Relaxed structures: P63/mmc GaSe(0001) on Fd-3m C(111)

4 cells of GaSe(0001) on 9 of C(111), with [1-210] along [10-1]; the film is strained by +0.5% and +0.5% in the plane and +0.0% along its normal. The learned potential PET-MAD placed the film on the substrate, for up to three pairs of terminations. DFT then relaxed up to 6 Å on each side of the interface, with the rest of the substrate held and the rest of the film rigid, and the same atoms of each slab alone.

The interface (126 C, 24 Ga, 9 H and 24 Se atoms), relaxed in r2SCAN+rVV10:
183
Lattice="7.5494 0 0 -3.7747 6.5379 0 0 0 51.2" pbc="T T F"
H 1.26 0.726 6.726
H 3.776 0.726 6.726
H 6.293 0.726 6.726
H 0.002 2.905 6.726
H 2.518 2.905 6.726
H 5.035 2.905 6.726
H -1.257 5.085 6.726
H 1.26 5.085 6.726
H 3.776 5.085 6.726
C 1.259 0.726 7.826
C 3.775 0.726 7.826
C 6.292 0.726 7.826
C 0 2.905 7.826
C 2.517 2.905 7.826
C 5.033 2.905 7.826
C -1.258 5.085 7.826
C 1.259 5.085 7.826
C 3.775 5.085 7.826
C 0.001 1.452 8.31
C 2.517 1.452 8.31
C 5.034 1.452 8.31
C -1.258 3.631 8.31
C 1.259 3.631 8.31
C 3.775 3.631 8.31
C -2.516 5.811 8.31
C 0.001 5.811 8.31
C 2.517 5.811 8.31
C 0 1.452 9.852
C 2.517 1.452 9.852
C 5.033 1.452 9.852
C -1.258 3.632 9.852
C 1.258 3.632 9.852
C 3.775 3.632 9.852
C -2.516 5.811 9.852
C 0 5.811 9.852
C 2.517 5.811 9.852
C 0 0 10.364
C 2.517 0 10.364
C 5.033 0 10.364
C -1.258 2.179 10.364
C 1.259 2.179 10.364
C 3.775 2.179 10.364
C -2.516 4.358 10.364
C 0 4.358 10.364
C 2.517 4.358 10.364
C 0 0 11.902
C 2.517 0 11.902
C 5.033 0 11.902
C -1.258 2.179 11.902
C 1.258 2.179 11.902
C 3.775 2.179 11.902
C -2.517 4.359 11.902
C 0 4.359 11.902
C 2.516 4.359 11.902
C 1.258 0.726 12.416
C 3.775 0.726 12.416
C 6.291 0.726 12.416
C 0 2.906 12.416
C 2.516 2.906 12.416
C 5.033 2.906 12.416
C -1.258 5.085 12.416
C 1.258 5.085 12.416
C 3.775 5.085 12.416
C 1.258 0.726 13.957
C 3.775 0.726 13.957
C 6.291 0.726 13.957
C 0 2.906 13.957
C 2.516 2.906 13.957
C 5.033 2.906 13.957
C -1.258 5.085 13.957
C 1.258 5.085 13.957
C 3.775 5.085 13.957
C 0 1.453 14.47
C 2.517 1.453 14.47
C 5.033 1.453 14.47
C -1.258 3.632 14.47
C 1.258 3.632 14.47
C 3.775 3.632 14.47
C -2.517 5.811 14.47
C 0 5.811 14.47
C 2.517 5.811 14.47
C 0 1.453 16.011
C 2.517 1.453 16.011
C 5.033 1.453 16.011
C -1.258 3.632 16.011
C 1.258 3.632 16.011
C 3.775 3.632 16.011
C -2.517 5.811 16.011
C 0 5.811 16.011
C 2.517 5.811 16.011
C 0 0 16.525
C 2.517 0 16.525
C 5.033 0 16.525
C -1.258 2.179 16.525
C 1.258 2.179 16.525
C 3.775 2.179 16.525
C -2.517 4.359 16.525
C 0 4.359 16.525
C 2.516 4.359 16.525
C 5.033 0.002 18.073
C -1.258 2.179 18.077
C 1.259 2.177 18.077
C 3.776 2.186 18.075
C 0.001 4.357 18.072
C 2.522 4.358 18.073
C 5.031 4.358 18.073
C -3.773 6.536 18.075
C -1.26 6.537 18.073
C 1.256 0.725 18.579
C 3.773 0.733 18.562
C 6.295 0.727 18.573
C 0.001 2.904 18.573
C 2.518 2.908 18.577
C 5.034 2.909 18.578
C -1.261 5.081 18.566
C 1.264 5.083 18.56
C 3.777 5.082 18.578
C 1.273 0.72 20.208
C 3.775 0.723 20.163
C 6.279 0.72 20.203
C -0.002 2.918 20.203
C 2.523 2.911 20.192
C 5.027 2.907 20.193
C -1.254 5.088 20.166
C 1.254 5.087 20.162
C 3.774 5.078 20.193
C 0.001 5.812 20.532
C 5.02 1.447 20.578
C 0.001 1.452 20.599
C 2.531 1.45 20.578
C -1.261 3.646 20.576
C 1.258 3.645 20.574
C 3.776 3.633 20.58
C -2.507 5.802 20.577
C 2.505 5.803 20.575
Se -0.003 1.45 22.805
Se 3.773 1.54 22.791
Se -1.967 4.675 22.788
Se 1.962 4.676 22.79
Ga -0.003 5.809 23.82
Ga 1.915 2.559 24.038
Ga 5.628 2.559 24.039
Ga 3.772 5.772 24.039
Ga -0.005 5.807 26.366
Ga 1.873 2.533 26.468
Ga 5.666 2.533 26.469
Ga 3.77 5.818 26.469
Se -0.005 1.449 27.593
Se 3.769 1.449 27.593
Se -1.893 4.718 27.593
Se 1.882 4.718 27.593
Se 1.882 2.538 30.86
Se 5.657 2.538 30.86
Se -0.005 5.807 30.86
Se 3.77 5.807 30.86
Ga -0.005 1.448 32.013
Ga 3.77 1.448 32.013
Ga -1.892 4.717 32.013
Ga 1.882 4.717 32.013
Ga -0.005 1.448 34.451
Ga 3.77 1.448 34.451
Ga -1.892 4.717 34.451
Ga 1.882 4.717 34.451
Se 1.882 2.538 35.603
Se 5.657 2.538 35.603
Se -0.005 5.807 35.603
Se 3.77 5.807 35.603
Se -0.006 1.449 38.871
Se 3.769 1.449 38.871
Se -1.893 4.718 38.871
Se 1.882 4.718 38.871
Ga 1.882 2.539 40.025
Ga 5.657 2.539 40.025
Ga -0.005 5.808 40.025
Ga 3.77 5.808 40.025
Ga 1.878 2.538 42.466
Ga 5.653 2.538 42.466
Ga -0.009 5.807 42.466
Ga 3.766 5.807 42.466
Se -0.009 1.449 43.622
Se 3.766 1.449 43.622
Se -1.896 4.718 43.622
Se 1.878 4.718 43.622

The slab of Fd-3m C(111) alone (126 C and 9 H atoms), relaxed in r2SCAN+rVV10:
135
Lattice="7.5494 0 0 -3.7747 6.5379 0 0 0 28" pbc="T T F"
H 1.26 0.726 7.021
H 3.776 0.726 7.021
H 6.293 0.726 7.021
H 0.002 2.905 7.021
H 2.518 2.905 7.021
H 5.035 2.905 7.021
H -1.257 5.085 7.021
H 1.26 5.085 7.021
H 3.776 5.085 7.021
C 1.259 0.726 8.122
C 3.775 0.726 8.122
C 6.292 0.726 8.122
C 0 2.905 8.122
C 2.517 2.905 8.122
C 5.033 2.905 8.122
C -1.258 5.085 8.122
C 1.259 5.085 8.122
C 3.775 5.085 8.122
C 0.001 1.452 8.606
C 2.517 1.452 8.606
C 5.034 1.452 8.606
C -1.258 3.631 8.606
C 1.259 3.631 8.606
C 3.775 3.631 8.606
C -2.516 5.811 8.606
C 0.001 5.811 8.606
C 2.517 5.811 8.606
C 0 1.452 10.148
C 2.517 1.452 10.148
C 5.033 1.452 10.148
C -1.258 3.632 10.148
C 1.258 3.632 10.148
C 3.775 3.632 10.148
C -2.516 5.811 10.148
C 0 5.811 10.148
C 2.517 5.811 10.148
C 0 0 10.66
C 2.517 0 10.66
C 5.033 0 10.66
C -1.258 2.179 10.66
C 1.259 2.179 10.66
C 3.775 2.179 10.66
C -2.516 4.358 10.66
C 0 4.358 10.66
C 2.517 4.358 10.66
C 0 0 12.198
C 2.517 0 12.198
C 5.033 0 12.198
C -1.258 2.179 12.198
C 1.258 2.179 12.198
C 3.775 2.179 12.198
C -2.517 4.359 12.198
C 0 4.359 12.198
C 2.516 4.359 12.198
C 1.258 0.726 12.711
C 3.775 0.726 12.711
C 6.291 0.726 12.711
C 0 2.906 12.711
C 2.516 2.906 12.711
C 5.033 2.906 12.711
C -1.258 5.085 12.711
C 1.258 5.085 12.711
C 3.775 5.085 12.711
C 1.258 0.726 14.252
C 3.775 0.726 14.252
C 6.291 0.726 14.252
C 0 2.906 14.252
C 2.516 2.906 14.252
C 5.033 2.906 14.252
C -1.258 5.085 14.252
C 1.258 5.085 14.252
C 3.775 5.085 14.252
C 0 1.453 14.766
C 2.517 1.453 14.766
C 5.033 1.453 14.766
C -1.258 3.632 14.766
C 1.258 3.632 14.766
C 3.775 3.632 14.766
C -2.517 5.811 14.766
C 0 5.811 14.766
C 2.517 5.811 14.766
C 0 1.453 16.307
C 2.517 1.453 16.307
C 5.033 1.453 16.307
C -1.258 3.632 16.307
C 1.258 3.632 16.307
C 3.775 3.632 16.307
C -2.517 5.811 16.307
C 0 5.811 16.307
C 2.517 5.811 16.307
C 0 0 16.821
C 2.517 0 16.821
C 5.033 0 16.821
C -1.258 2.179 16.821
C 1.258 2.179 16.821
C 3.775 2.179 16.821
C -2.517 4.359 16.821
C 0 4.359 16.821
C 2.516 4.359 16.821
C 0 0.005 18.378
C 2.517 0.002 18.377
C 5.03 -0.001 18.377
C -1.259 2.181 18.377
C 1.256 2.179 18.377
C 3.776 2.184 18.377
C -2.516 4.358 18.377
C 0.002 4.362 18.377
C 2.518 4.362 18.377
C 1.26 0.727 18.859
C 3.774 0.73 18.859
C 6.288 0.728 18.858
C -0.001 2.908 18.859
C 2.514 2.908 18.856
C 5.034 2.907 18.86
C -1.258 5.087 18.858
C 1.259 5.086 18.859
C 3.777 5.089 18.858
C 1.258 0.728 20.55
C 3.775 0.729 20.547
C 6.291 0.728 20.546
C 0.002 2.908 20.547
C 2.517 2.907 20.545
C -1.258 5.085 20.547
C 1.257 5.087 20.55
C 3.775 5.087 20.546
C 5.033 2.908 20.55
C 0 1.455 20.814
C 2.516 1.454 20.814
C 5.033 1.455 20.814
C -1.257 3.632 20.814
C 1.26 3.634 20.814
C 3.774 3.634 20.814
C -2.516 5.813 20.814
C -0.001 5.814 20.814
C 2.516 5.813 20.814

The strained slab of P63/mmc GaSe(0001) alone (24 Ga and 24 Se atoms), relaxed in r2SCAN+rVV10:
48
Lattice="7.5494 0 0 -3.7747 6.5379 0 0 0 34.56" pbc="T T F"
Se -0.015 1.388 6.909
Se 3.761 1.388 6.908
Se -1.901 4.657 6.909
Se 1.873 4.657 6.909
Ga 1.873 2.478 8.057
Ga 5.647 2.478 8.058
Ga -0.015 5.747 8.057
Ga 3.761 5.747 8.057
Ga 1.87 2.48 10.491
Ga 5.644 2.48 10.491
Ga -0.018 5.75 10.491
Ga 3.757 5.749 10.492
Se -0.018 1.391 11.642
Se 3.756 1.391 11.642
Se -1.905 4.66 11.642
Se 1.869 4.66 11.642
Se 1.87 2.48 14.909
Se 5.644 2.48 14.909
Se -0.018 5.749 14.909
Se 3.757 5.749 14.909
Ga -0.018 1.39 16.062
Ga 3.757 1.39 16.062
Ga -1.905 4.66 16.062
Ga 1.869 4.66 16.062
Ga -0.018 1.39 18.499
Ga 3.757 1.39 18.499
Ga -1.905 4.66 18.499
Ga 1.869 4.66 18.499
Se 1.869 2.48 19.652
Se 5.644 2.48 19.652
Se -0.018 5.749 19.652
Se 3.757 5.749 19.652
Se -0.018 1.391 22.919
Se 3.756 1.391 22.919
Se -1.906 4.66 22.919
Se 1.869 4.66 22.919
Ga 1.87 2.481 24.073
Ga 5.644 2.481 24.073
Ga -0.018 5.75 24.073
Ga 3.757 5.75 24.073
Ga 1.865 2.48 26.515
Ga 5.64 2.48 26.515
Ga -0.022 5.749 26.515
Ga 3.753 5.749 26.515
Se -0.022 1.391 27.67
Se 3.753 1.391 27.67
Se -1.909 4.66 27.67
Se 1.866 4.66 27.67
